Relaxed structures: I-42d CaGeN2(100) on Cm AlGa3N4(010) [wurtzite (11-20)]

3 cells of CaGeN2(100) on 2 of AlGa3N4(010), with [010] along [001]; the film is strained by +0.7% and −3.1% in the plane and +0.9% along its normal. The learned potential PET-MAD placed the film on the substrate, for up to three pairs of terminations. DFT then relaxed up to 6 Å on each side of the interface, with the rest of the substrate held and the rest of the film rigid, and the same atoms of each slab alone.

The interface (24 Al, 42 Ca, 72 Ga, 42 Ge and 180 N atoms), relaxed in r2SCAN+rVV10:
360
Lattice="5.4754 0 0 0.0019 20.5485 0 0 0 50.4" pbc="T T F"
N 0.877 0.645 6.631
N 0.878 10.92 6.631
N 2.756 3.216 6.739
N 0.904 5.853 6.673
N 2.712 8.364 6.687
N 2.757 13.491 6.739
N 0.905 16.127 6.673
N 2.713 18.639 6.687
Ga 1.083 2.449 6.896
Ga 2.538 5.029 6.881
Al 1.093 7.612 6.915
Ga 2.558 10.172 6.883
Ga 1.083 12.723 6.896
Ga 2.539 15.303 6.881
Al 1.094 17.886 6.915
Ga 2.558 20.446 6.883
Ga 5.45 0.002 8.2
N 3.646 0.691 8.24
Al 3.665 2.589 8.232
N 5.436 3.203 8.25
Ga 5.462 5.155 8.2
N 3.65 5.781 8.242
Ga 3.67 7.72 8.211
Ga 5.451 10.276 8.2
N 3.647 10.965 8.24
Al 3.666 12.863 8.232
N 5.436 13.478 8.25
Ga 5.463 15.429 8.2
N 3.65 16.055 8.242
Ga 3.671 17.995 8.211
N 0.036 8.324 8.265
N 0.037 18.598 8.265
N 0.9 0.633 9.82
N 2.783 3.173 9.839
N 0.909 5.814 9.825
N 2.714 8.336 9.833
N 0.901 10.908 9.82
N 2.785 13.447 9.839
N 0.91 16.088 9.825
N 2.715 18.61 9.833
Ga 2.737 0.014 9.857
Ga 0.919 2.582 9.857
Ga 2.731 5.136 9.851
Al 0.922 7.716 9.857
Ga 2.739 10.288 9.857
Ga 0.92 12.856 9.857
Ga 2.732 15.41 9.851
Al 0.923 17.991 9.857
Ga 0 -0.001 11.414
N 3.658 0.689 11.414
Al 3.653 2.587 11.414
N 5.441 3.205 11.414
Ga 0.01 5.158 11.414
N 3.652 5.774 11.414
Ga 3.652 7.718 11.414
N 0.042 8.312 11.414
Ga 0.001 10.273 11.414
N 3.659 10.964 11.414
Al 3.654 12.861 11.414
N 5.442 13.48 11.414
Ga 0.011 15.432 11.414
N 3.653 16.049 11.414
Ga 3.653 17.992 11.414
N 0.042 18.586 11.414
Ga 2.747 0.021 12.995
N 0.914 0.637 12.995
Ga 0.914 2.581 12.995
N 2.779 3.175 12.995
Ga 2.738 5.136 12.995
N 0.921 5.827 12.995
Al 0.916 7.724 12.995
N 2.704 8.342 12.995
Ga 2.748 10.295 12.995
N 0.915 10.912 12.995
Ga 0.915 12.855 12.995
N 2.78 13.449 12.995
Ga 2.739 15.41 12.995
N 0.922 16.101 12.995
Al 0.917 17.998 12.995
N 2.704 18.617 12.995
Ga 0 -0.001 14.575
N 3.658 0.689 14.575
Al 3.653 2.587 14.575
N 5.441 3.205 14.575
Ga 0.01 5.158 14.575
N 3.652 5.774 14.575
Ga 3.652 7.718 14.575
N 0.042 8.312 14.575
Ga 0.001 10.273 14.575
N 3.659 10.964 14.575
Al 3.654 12.861 14.575
N 5.442 13.48 14.575
Ga 0.011 15.432 14.575
N 3.653 16.049 14.575
Ga 3.653 17.992 14.575
N 0.042 18.586 14.575
Ga 2.747 0.021 16.156
N 0.914 0.637 16.156
Ga 0.914 2.581 16.156
N 2.779 3.175 16.156
Ga 2.738 5.136 16.156
N 0.921 5.827 16.156
Al 0.916 7.724 16.156
N 2.704 8.342 16.156
Ga 2.748 10.295 16.156
N 0.915 10.912 16.156
Ga 0.915 12.855 16.156
N 2.78 13.449 16.156
Ga 2.739 15.41 16.156
N 0.922 16.101 16.156
Al 0.917 17.998 16.156
N 2.704 18.617 16.156
Ga 0 -0.001 17.737
N 3.658 0.689 17.737
Al 3.653 2.587 17.737
N 5.441 3.205 17.737
Ga 0.01 5.158 17.737
N 3.652 5.774 17.737
Ga 3.652 7.718 17.737
N 0.042 8.312 17.737
Ga 0.001 10.273 17.737
N 3.659 10.964 17.737
Al 3.654 12.861 17.737
N 5.442 13.48 17.737
Ga 0.011 15.432 17.737
N 3.653 16.049 17.737
Ga 3.653 17.992 17.737
N 0.042 18.586 17.737
Ga 2.763 0.008 19.322
N 0.934 0.634 19.299
Ga 0.936 2.573 19.305
N 2.789 3.188 19.295
Ga 2.76 5.142 19.327
N 0.944 5.825 19.311
Al 0.911 7.715 19.335
N 2.697 8.345 19.319
Ga 2.726 10.293 19.289
N 0.904 10.92 19.298
Ga 0.891 12.873 19.308
N 2.742 13.465 19.283
N 0.914 16.099 19.335
Al 0.915 18.002 19.335
N 2.712 18.603 19.319
Ga 2.738 15.423 19.352
Al 3.711 2.587 20.816
Ga 5.417 10.265 20.811
N 5.361 13.489 20.826
N 3.695 0.689 20.875
N 0.027 3.212 20.899
Ga 0.074 5.165 20.914
N 3.715 5.774 20.882
Ga 3.637 7.692 20.891
N 0.017 8.315 20.945
N 3.612 10.965 20.864
Al 3.577 12.883 20.866
Ga 0.005 15.434 20.917
Ga 3.651 17.999 20.919
N 0.042 18.578 20.917
Ga 0.036 20.542 20.889
N 3.637 16.043 21.005
N 0.997 0.667 22.417
N 2.867 3.25 22.399
Ga 2.667 10.229 22.403
N 0.872 10.888 22.398
Ga 0.741 12.832 22.442
N 2.574 13.471 22.374
Ga 2.799 0.034 22.521
Ga 1.056 2.591 22.47
Ga 2.882 5.195 22.541
N 1.049 5.864 22.452
N 2.668 8.303 22.473
N 2.68 18.621 22.46
Al 0.895 7.723 22.561
Ga 2.695 15.402 22.606
N 0.897 16.087 22.556
Al 0.882 18.014 22.569
Al 4.051 2.556 23.611
Ga 5.188 10.221 23.692
N 3.796 0.838 23.944
Al 3.369 12.714 23.875
N 5.096 13.297 23.861
Ga 0.054 0.013 23.967
N 0.156 3.284 24.05
Ga 3.565 7.627 24.046
N 3.517 10.852 23.966
Ga 5.397 15.159 23.951
Ga 3.662 18.141 24.043
Ga 0.239 5.203 24.055
N 3.864 5.755 24.086
N 0.013 18.653 24.081
N 5.427 8.437 24.245
N 3.748 16.173 24.511
N 2.541 12.749 25.484
N 2.79 18.962 25.541
N 0.79 0.768 25.578
N 1.195 5.433 25.703
N 0.696 15.091 25.702
N 2.951 8.223 25.798
Ca 1.717 3.244 26
Ca 2.213 10.547 25.998
Ca 2.005 17.017 26.231
Ge 4.776 8.675 26.262
Ca 4.811 12.518 26.331
Ge 2.126 20.331 26.446
Ca 4.242 5.524 26.526
Ge 4.655 15.737 26.472
Ge 4.936 1.477 26.588
Ge 1.679 6.929 26.593
Ge 1.932 13.982 26.559
Ca 4.856 18.953 26.566
N 5.379 10.225 27.08
N 3.445 0.805 27.278
N 0.06 7.45 27.316
N 3.327 14.911 27.39
N 0.172 2.653 27.728
N 0.07 16.802 27.678
N 1.08 20.064 28.001
N 0.971 13.429 28.051
N 3.066 3.986 28.152
N 2.584 6.751 28.17
N 3.08 11.258 28.165
N 3.188 18.049 28.302
Ca 2.013 1.833 28.997
Ge 4.634 3.537 29.04
Ca 1.72 8.909 28.957
Ge 4.55 10.493 28.954
Ca 1.821 15.759 29.103
Ge 2.087 5.264 29.153
Ge 1.84 12.203 29.157
Ge 4.607 17.33 29.199
Ge 1.922 18.983 29.231
Ca 4.704 0.172 29.311
Ca 4.551 13.979 29.293
Ca 4.571 6.994 29.384
N 0.372 4.759 29.741
N 0.499 11.182 29.952
N 0.573 18.066 30.145
N 3.812 9.355 30.332
N 3.87 2.587 30.465
N 3.805 16.244 30.478
N 2.889 12.766 30.614
N 2.953 19.69 30.611
N 2.883 5.716 30.78
N 0.698 0.984 30.954
N 0.698 7.833 30.954
N 0.699 14.683 30.954
Ge 2.067 0.128 31.89
Ge 4.805 1.841 31.891
Ca 2.066 3.554 31.891
Ca 4.805 5.266 31.891
Ge 2.067 6.978 31.89
Ge 4.806 8.691 31.891
Ca 2.067 10.403 31.891
Ca 4.806 12.116 31.891
Ge 2.068 13.827 31.89
Ge 4.806 15.54 31.891
Ca 2.067 17.253 31.891
Ca 4.806 18.965 31.891
N 3.436 0.984 32.828
N 3.437 7.833 32.828
N 3.437 14.683 32.828
N 0.267 2.696 33.262
N 1.131 6.121 33.261
N 0.267 9.545 33.262
N 1.132 12.97 33.261
N 0.268 16.395 33.262
N 1.133 19.82 33.261
N 3.436 4.408 33.695
N 3.436 11.258 33.695
N 3.437 18.107 33.695
Ca 4.804 0.129 34.632
Ca 2.067 1.841 34.632
Ge 4.805 3.553 34.631
Ge 2.067 5.266 34.632
Ca 4.804 6.978 34.632
Ca 2.068 8.691 34.632
Ge 4.805 10.403 34.631
Ge 2.068 12.116 34.632
Ca 4.805 13.828 34.632
Ca 2.068 15.54 34.632
Ge 4.806 17.252 34.631
Ge 2.069 18.965 34.632
N 0.699 4.409 35.569
N 0.699 11.258 35.569
N 0.7 18.108 35.569
N 3.869 2.696 36.002
N 3.005 6.121 36.003
N 3.869 9.545 36.002
N 3.005 12.97 36.003
N 3.87 16.395 36.002
N 3.006 19.82 36.003
N 0.698 0.984 36.436
N 0.698 7.833 36.436
N 0.699 14.683 36.436
Ge 2.067 0.128 37.372
Ge 4.805 1.841 37.373
Ca 2.066 3.554 37.373
Ca 4.805 5.266 37.373
Ge 2.067 6.978 37.372
Ge 4.806 8.691 37.373
Ca 2.067 10.403 37.373
Ca 4.806 12.116 37.373
Ge 2.068 13.827 37.372
Ge 4.806 15.54 37.373
Ca 2.067 17.253 37.373
Ca 4.806 18.965 37.373
N 3.436 0.984 38.309
N 3.437 7.833 38.309
N 3.437 14.683 38.309
N 1.161 6.029 38.678
N 1.162 12.879 38.678
N 1.163 19.728 38.678
N 0.275 2.614 38.801
N 0.275 9.463 38.801
N 0.276 16.313 38.801
N 3.483 4.443 39.178
N 3.484 11.292 39.178
N 3.484 18.142 39.178
Ca 4.874 0.044 40.012
Ca 4.875 6.894 40.012
Ca 4.876 13.743 40.012
Ge 4.851 3.604 40.11
Ge 2.109 5.293 40.117
Ge 4.852 10.454 40.11
Ge 2.11 12.143 40.117
Ge 4.853 17.303 40.11
Ge 2.111 18.992 40.117
Ca 2.115 1.802 40.175
Ca 2.115 8.651 40.175
Ca 2.116 15.501 40.175
N 0.716 4.457 41.052
N 0.717 11.307 41.052
N 0.718 18.156 41.052
N 2.973 6.47 41.295
N 2.973 13.319 41.295
N 2.974 20.169 41.295
N 3.819 2.932 41.551
N 3.82 9.781 41.551
N 3.82 16.631 41.551
N 0.598 1.025 42.125
N 0.599 7.875 42.125
N 0.6 14.724 42.125
Ge 4.443 1.615 42.607
Ge 4.444 8.464 42.607
Ge 4.444 15.313 42.607
Ge 2.025 6.762 42.918
Ge 2.025 13.611 42.918
Ge 2.026 20.461 42.918
Ca 1.864 3.261 43.037
Ca 4.821 5.41 43.009
Ca 1.865 10.11 43.037
Ca 4.822 12.26 43.009
Ca 1.866 16.96 43.037
Ca 4.822 19.109 43.009
N 3.244 1.058 43.778
N 1.486 5.314 43.792
N 3.244 7.908 43.778
N 1.487 12.164 43.792
N 3.245 14.757 43.778
N 1.488 19.013 43.792

The strained slab of I-42d CaGeN2(100) alone (42 Ca, 42 Ge and 84 N atoms), relaxed in r2SCAN+rVV10:
168
Lattice="5.4754 0 0 0.0019 20.5485 0 0 0 32" pbc="T T F"
N 0.882 1.05 6.846
N 2.636 5.309 6.842
N 0.883 7.9 6.846
N 2.637 12.158 6.842
N 0.884 14.749 6.847
N 2.637 19.008 6.842
Ca 2.258 3.244 7.57
Ca 4.772 5.442 7.606
Ca 2.259 10.093 7.57
Ca 4.772 12.292 7.606
Ca 2.26 16.943 7.57
Ca 4.773 19.141 7.606
Ge 2.102 6.759 7.7
Ge 2.103 13.609 7.7
Ge 2.103 20.458 7.7
Ge 5.172 1.609 8.032
Ge 5.173 8.458 8.032
Ge 5.174 15.308 8.032
N 3.534 1.027 8.501
N 3.534 7.877 8.501
N 3.535 14.726 8.501
N 0.315 2.935 9.082
N 0.316 9.784 9.082
N 0.316 16.634 9.083
N 1.16 6.484 9.337
N 1.161 13.334 9.337
N 1.162 20.183 9.337
N 3.409 4.457 9.575
N 3.41 11.307 9.575
N 3.41 18.156 9.575
Ca 2.018 1.809 10.448
Ca 2.019 8.659 10.448
Ca 2.02 15.508 10.448
Ge 4.75 3.609 10.515
Ge 2.019 5.3 10.509
Ge 4.751 10.459 10.515
Ge 2.02 12.15 10.509
Ge 4.751 17.308 10.515
Ge 2.02 18.999 10.51
Ca 4.734 0.044 10.623
Ca 4.734 6.893 10.623
Ca 4.735 13.743 10.623
N 0.642 4.45 11.452
N 0.643 11.3 11.452
N 0.643 18.149 11.452
N 3.857 2.613 11.826
N 3.858 9.463 11.826
N 3.859 16.312 11.826
N 2.973 6.029 11.952
N 2.973 12.879 11.952
N 2.974 19.729 11.952
N 0.695 0.986 12.318
N 0.696 7.836 12.318
N 0.696 14.685 12.318
Ge 2.064 0.131 13.254
Ge 4.802 1.844 13.255
Ca 2.064 3.556 13.255
Ca 4.803 5.269 13.255
Ge 2.065 6.981 13.254
Ge 4.803 8.693 13.255
Ca 2.064 10.406 13.255
Ca 4.803 12.118 13.255
Ge 2.065 13.83 13.254
Ge 4.804 15.543 13.255
Ca 2.065 17.255 13.255
Ca 4.804 18.968 13.255
N 3.433 0.986 14.191
N 3.434 7.836 14.191
N 3.435 14.685 14.191
N 0.264 2.699 14.626
N 1.129 6.123 14.624
N 0.264 9.548 14.626
N 1.13 12.973 14.624
N 0.265 16.398 14.626
N 1.13 19.822 14.624
N 3.433 4.411 15.059
N 3.434 11.261 15.059
N 3.434 18.11 15.059
Ca 4.801 0.132 15.996
Ca 2.065 1.844 15.996
Ge 4.802 3.556 15.995
Ge 2.065 5.269 15.996
Ca 4.802 6.981 15.996
Ca 2.065 8.694 15.996
Ge 4.803 10.405 15.995
Ge 2.066 12.118 15.996
Ca 4.802 13.831 15.996
Ca 2.066 15.543 15.996
Ge 4.803 17.255 15.995
Ge 2.066 18.968 15.996
N 0.696 4.411 16.932
N 0.697 11.261 16.932
N 0.697 18.11 16.932
N 3.866 2.699 17.365
N 3.002 6.123 17.366
N 3.867 9.548 17.365
N 3.002 12.973 17.366
N 3.868 16.398 17.365
N 3.003 19.822 17.366
N 0.695 0.986 17.8
N 0.696 7.836 17.8
N 0.696 14.685 17.8
Ge 2.064 0.131 18.736
Ge 4.802 1.844 18.737
Ca 2.064 3.556 18.737
Ca 4.803 5.269 18.737
Ge 2.065 6.981 18.736
Ge 4.803 8.693 18.737
Ca 2.064 10.406 18.737
Ca 4.803 12.118 18.737
Ge 2.065 13.83 18.736
Ge 4.804 15.543 18.737
Ca 2.065 17.255 18.737
Ca 4.804 18.968 18.737
N 3.433 0.986 19.673
N 3.434 7.836 19.673
N 3.435 14.685 19.673
N 1.159 6.032 20.042
N 1.159 12.881 20.042
N 1.16 19.731 20.042
N 0.272 2.616 20.165
N 0.273 9.466 20.165
N 0.273 16.316 20.165
N 3.48 4.445 20.541
N 3.481 11.295 20.541
N 3.482 18.144 20.541
Ca 4.872 0.047 21.376
Ca 4.872 6.896 21.376
Ca 4.873 13.746 21.376
Ca 2.112 1.804 21.539
Ge 4.849 3.607 21.474
Ge 2.107 5.296 21.481
Ca 2.112 8.654 21.539
Ge 4.849 10.457 21.474
Ge 2.107 12.146 21.481
Ca 2.113 15.503 21.539
Ge 4.85 17.306 21.474
Ge 2.108 18.995 21.481
N 0.714 4.46 22.416
N 0.714 11.31 22.416
N 0.715 18.159 22.416
N 2.97 6.473 22.659
N 2.971 13.322 22.659
N 2.971 20.172 22.659
N 3.816 2.935 22.915
N 3.817 9.784 22.915
N 3.817 16.634 22.915
N 0.596 1.028 23.488
N 0.596 7.877 23.488
N 0.597 14.727 23.488
Ge 4.441 1.617 23.971
Ge 4.441 8.467 23.971
Ge 4.442 15.316 23.971
Ge 2.022 6.765 24.282
Ge 2.023 13.614 24.282
Ge 2.023 20.464 24.282
Ca 1.862 3.264 24.401
Ca 4.818 5.413 24.373
Ca 1.862 10.113 24.401
Ca 4.819 12.263 24.373
Ca 1.863 16.963 24.401
Ca 4.82 19.112 24.373
N 3.241 1.061 25.142
N 3.242 7.91 25.142
N 3.243 14.76 25.142
N 1.484 5.317 25.155
N 1.484 12.166 25.155
N 1.485 19.016 25.155

The interface (24 Al, 42 Ca, 72 Ga, 42 Ge and 180 N atoms), relaxed in r2SCAN+rVV10:
360
Lattice="5.4754 0 0 0.0019 20.5485 0 0 0 51.2" pbc="T T F"
N 0.877 0.645 6.63
N 0.878 10.92 6.63
N 2.756 3.216 6.738
N 0.904 5.853 6.672
N 2.712 8.364 6.686
N 2.757 13.491 6.738
N 0.905 16.127 6.672
N 2.713 18.639 6.686
Ga 1.083 2.449 6.895
Ga 2.538 5.029 6.879
Al 1.093 7.612 6.913
Ga 2.558 10.172 6.882
Ga 1.083 12.723 6.895
Ga 2.539 15.303 6.879
Al 1.094 17.886 6.913
Ga 2.558 20.446 6.882
Ga 5.45 0.002 8.199
N 3.646 0.691 8.239
Al 3.665 2.589 8.231
N 5.436 3.203 8.249
Ga 5.462 5.155 8.199
N 3.65 5.781 8.24
Ga 3.67 7.72 8.21
Ga 5.451 10.276 8.199
N 3.647 10.965 8.239
Al 3.666 12.863 8.231
N 5.436 13.478 8.249
Ga 5.463 15.429 8.199
N 3.65 16.055 8.24
Ga 3.671 17.995 8.21
N 0.036 8.324 8.264
N 0.037 18.598 8.264
N 0.9 0.633 9.819
N 2.783 3.173 9.837
Ga 2.731 5.136 9.85
N 0.909 5.814 9.824
N 2.714 8.336 9.832
N 0.901 10.908 9.819
N 2.785 13.447 9.837
Ga 2.732 15.41 9.85
N 0.91 16.088 9.824
N 2.715 18.61 9.832
Ga 2.737 0.014 9.856
Ga 0.919 2.582 9.856
Al 0.922 7.716 9.856
Ga 2.739 10.288 9.856
Ga 0.92 12.856 9.856
Al 0.923 17.991 9.856
Ga 0 -0.001 11.413
N 3.658 0.689 11.413
Al 3.653 2.587 11.413
N 5.441 3.205 11.413
Ga 0.01 5.158 11.413
N 3.652 5.774 11.413
Ga 3.652 7.718 11.413
N 0.042 8.312 11.413
Ga 0.001 10.273 11.413
N 3.659 10.964 11.413
Al 3.654 12.861 11.413
N 5.442 13.48 11.413
Ga 0.011 15.432 11.413
N 3.653 16.049 11.413
Ga 3.653 17.992 11.413
N 0.042 18.586 11.413
Ga 2.747 0.021 12.993
N 0.914 0.637 12.993
Ga 0.914 2.581 12.993
N 2.779 3.175 12.993
Ga 2.738 5.136 12.993
N 0.921 5.827 12.993
Al 0.916 7.724 12.993
N 2.704 8.342 12.993
Ga 2.748 10.295 12.993
N 0.915 10.912 12.993
Ga 0.915 12.855 12.993
N 2.78 13.449 12.993
Ga 2.739 15.41 12.993
N 0.922 16.101 12.993
Al 0.917 17.998 12.993
N 2.704 18.617 12.993
Ga 0 -0.001 14.574
N 3.658 0.689 14.574
Al 3.653 2.587 14.574
N 5.441 3.205 14.574
Ga 0.01 5.158 14.574
N 3.652 5.774 14.574
Ga 3.652 7.718 14.574
N 0.042 8.312 14.574
Ga 0.001 10.273 14.574
N 3.659 10.964 14.574
Al 3.654 12.861 14.574
N 5.442 13.48 14.574
Ga 0.011 15.432 14.574
N 3.653 16.049 14.574
Ga 3.653 17.992 14.574
N 0.042 18.586 14.574
Ga 2.747 0.021 16.155
N 0.914 0.637 16.155
Ga 0.914 2.581 16.155
N 2.779 3.175 16.155
Ga 2.738 5.136 16.155
N 0.921 5.827 16.155
Al 0.916 7.724 16.155
N 2.704 8.342 16.155
Ga 2.748 10.295 16.155
N 0.915 10.912 16.155
Ga 0.915 12.855 16.155
N 2.78 13.449 16.155
Ga 2.739 15.41 16.155
N 0.922 16.101 16.155
Al 0.917 17.998 16.155
N 2.704 18.617 16.155
Ga 0 -0.001 17.736
N 3.658 0.689 17.736
Al 3.653 2.587 17.736
N 5.441 3.205 17.736
Ga 0.01 5.158 17.736
N 3.652 5.774 17.736
Ga 3.652 7.718 17.736
N 0.042 8.312 17.736
Ga 0.001 10.273 17.736
N 3.659 10.964 17.736
Al 3.654 12.861 17.736
N 5.442 13.48 17.736
Ga 0.011 15.432 17.736
N 3.653 16.049 17.736
Ga 3.653 17.992 17.736
N 0.042 18.586 17.736
Ga 2.775 0.03 19.339
N 0.942 0.636 19.318
Ga 0.958 2.583 19.301
N 2.819 3.173 19.309
Ga 2.768 5.137 19.325
N 0.953 5.822 19.299
Al 0.915 7.718 19.331
N 2.701 8.345 19.311
Ga 2.726 10.294 19.305
N 0.891 10.906 19.324
Ga 0.879 12.845 19.322
N 2.736 13.458 19.298
Ga 2.712 15.408 19.322
N 0.896 16.102 19.327
Al 0.901 18.004 19.298
N 2.685 18.624 19.291
Al 3.765 2.594 20.847
N 5.463 18.589 20.829
Ga 0.075 0.006 20.932
N 3.73 0.684 20.929
N 0.078 3.201 20.891
Ga 0.092 5.159 20.909
N 3.73 5.774 20.867
Ga 3.653 7.703 20.869
N 0.034 8.314 20.934
Ga 5.425 10.272 20.901
N 3.611 10.955 20.872
Al 3.569 12.847 20.889
N 5.353 13.48 20.863
Ga 5.41 15.409 20.859
Ga 3.607 18.021 20.858
N 3.583 16.067 20.957
N 2.946 3.194 22.414
N 1.074 5.851 22.429
N 2.61 13.457 22.426
Al 0.783 17.99 22.426
N 2.543 18.687 22.388
N 1.026 0.645 22.522
Ga 1.097 2.598 22.487
Ga 2.887 5.149 22.508
Al 0.911 7.714 22.537
N 2.676 8.35 22.462
Ga 2.692 10.3 22.48
N 0.867 10.927 22.466
Ga 0.76 12.842 22.491
Ga 2.634 15.362 22.518
N 0.824 16.088 22.479
Ga 2.85 0.092 22.572
Al 4.06 2.697 23.807
Ga 3.543 17.973 23.777
N 5.25 18.548 23.833
Ga 3.69 7.589 23.851
Ga 5.402 15.241 23.904
N 0.294 3.253 24.047
N 3.902 5.744 24.01
Ga 5.326 10.457 24.026
N 3.54 10.951 23.983
Al 3.394 12.761 24.013
N 5.172 13.433 23.987
Ga 0.294 5.171 24.066
Ga 0.27 20.341 24.109
N 3.996 0.8 24.156
N 0.063 8.534 24.153
N 3.131 16.214 24.298
N 3.407 1.786 25.267
N 4.214 15.829 25.274
N 4.585 8.298 25.395
N 1.141 6.062 25.55
N 2.498 13.233 25.586
N 1.354 20.179 25.677
Ca 1.316 1.878 26.175
Ca 1.386 8.285 26.374
Ca 2.105 15.434 26.437
Ca 4.09 6.206 26.45
Ge 4.478 9.982 26.487
Ca 3.756 20.345 26.469
Ge 4.258 3.189 26.625
Ge 1.881 11.928 26.634
Ca 4.678 13.664 26.564
Ge 4.692 17.109 26.612
Ge 1.247 18.643 26.657
Ge 1.232 4.867 26.854
N 3.017 17.855 27.147
N 2.848 10.516 27.228
N 2.627 3.786 27.364
N 5.332 15.887 27.866
N 5.065 2.213 27.959
N 5.207 9.255 28.033
N 0.731 12.392 28.012
N 2.847 7.346 28.329
N 0.638 18.974 28.347
N 2.747 0.575 28.424
N 0.451 5.442 28.36
N 3.007 14.245 28.374
Ge 4.155 1.369 29.332
Ca 1.375 2.936 29.307
Ge 4.239 8.246 29.282
Ca 1.537 9.92 29.288
Ca 4.32 11.529 29.289
Ge 1.617 13.416 29.33
Ge 4.338 15.122 29.312
Ca 1.476 16.857 29.315
Ca 4.091 4.646 29.443
Ge 1.492 6.562 29.407
Ca 4.157 18.524 29.399
Ge 1.463 20.228 29.397
N 0.243 14.3 30.24
N 0.104 0.601 30.276
N 0.175 7.531 30.277
N 3.385 16.056 30.628
N 3.315 2.367 30.669
N 3.345 9.169 30.662
N 2.529 12.562 30.706
N 2.478 5.815 30.788
N 2.47 19.519 30.796
N 0.199 3.985 31.137
N 0.2 10.835 31.137
N 0.201 17.684 31.137
Ca 1.567 1.415 32.074
Ge 4.306 3.127 32.074
Ge 1.568 4.84 32.073
Ca 4.307 6.552 32.074
Ca 1.568 8.264 32.074
Ge 4.307 9.977 32.074
Ge 1.569 11.69 32.073
Ca 4.307 13.401 32.074
Ca 1.569 15.114 32.074
Ge 4.308 16.826 32.074
Ge 1.57 18.539 32.073
Ca 4.308 20.251 32.074
N 2.937 3.985 33.011
N 2.938 10.834 33.011
N 2.939 17.684 33.011
N 5.243 2.273 33.445
N 0.633 5.697 33.444
N 5.244 9.122 33.445
N 0.633 12.547 33.444
N 5.244 15.972 33.445
N 0.634 19.396 33.444
N 2.937 0.56 33.878
N 2.937 7.41 33.878
N 2.938 14.259 33.878
Ge 4.306 1.415 34.814
Ca 1.569 3.127 34.815
Ca 4.305 4.84 34.815
Ge 1.569 6.552 34.815
Ge 4.306 8.265 34.814
Ca 1.569 9.977 34.815
Ca 4.306 11.689 34.815
Ge 1.57 13.402 34.815
Ge 4.307 15.114 34.814
Ca 1.57 16.826 34.815
Ca 4.307 18.539 34.815
Ge 1.57 20.251 34.815
N 0.199 0.56 35.752
N 0.2 7.41 35.752
N 0.201 14.259 35.752
N 3.37 2.273 36.185
N 2.506 5.697 36.186
N 3.371 9.122 36.185
N 2.506 12.547 36.186
N 3.371 15.972 36.185
N 2.507 19.396 36.186
N 0.199 3.985 36.619
N 0.2 10.835 36.619
N 0.201 17.684 36.619
Ca 1.567 1.415 37.556
Ge 4.306 3.127 37.556
Ge 1.568 4.84 37.555
Ca 4.307 6.552 37.556
Ca 1.568 8.264 37.556
Ge 4.307 9.977 37.556
Ge 1.569 11.69 37.555
Ca 4.307 13.401 37.556
Ca 1.569 15.114 37.556
Ge 4.308 16.826 37.556
Ge 1.57 18.539 37.555
Ca 4.308 20.251 37.556
N 2.937 3.985 38.493
N 2.938 10.834 38.493
N 2.939 17.684 38.493
N 5.218 2.181 38.875
N 5.219 9.031 38.875
N 5.219 15.88 38.875
N 0.611 5.607 39.002
N 0.611 12.457 39.002
N 0.612 19.306 39.002
N 2.895 0.511 39.37
N 2.896 7.361 39.37
N 2.896 14.21 39.37
Ca 1.445 3.259 40.178
Ca 1.445 10.109 40.178
Ca 1.446 16.958 40.178
Ge 4.246 1.422 40.264
Ca 4.195 4.845 40.347
Ge 1.516 6.56 40.337
Ge 4.246 8.271 40.264
Ca 4.195 11.695 40.347
Ge 1.517 13.409 40.337
Ge 4.247 15.121 40.264
Ca 4.196 18.544 40.347
Ge 1.518 20.259 40.337
N 0.135 0.602 41.284
N 0.135 7.451 41.284
N 0.136 14.301 41.284
N 3.326 2.535 41.448
N 3.327 9.385 41.448
N 3.328 16.234 41.448
N 2.511 5.763 41.723
N 2.511 12.613 41.723
N 2.512 19.462 41.723
N 0.139 4.079 42.214
N 0.139 10.928 42.214
N 0.14 17.778 42.214
Ca 1.617 1.645 42.924
Ca 1.618 8.494 42.924
Ca 1.619 15.344 42.924
Ge 4.322 2.94 43.011
Ge 1.722 4.694 43.023
Ge 4.323 9.79 43.011
Ge 1.723 11.544 43.023
Ge 4.324 16.639 43.011
Ge 1.724 18.393 43.023
Ca 4.49 6.362 43.244
Ca 4.491 13.211 43.244
Ca 4.491 20.061 43.244
N 1.317 6.441 44.336
N 1.318 13.29 44.336
N 1.319 20.14 44.336
N 2.399 0.054 44.583
N 2.399 6.903 44.583
N 2.4 13.753 44.583
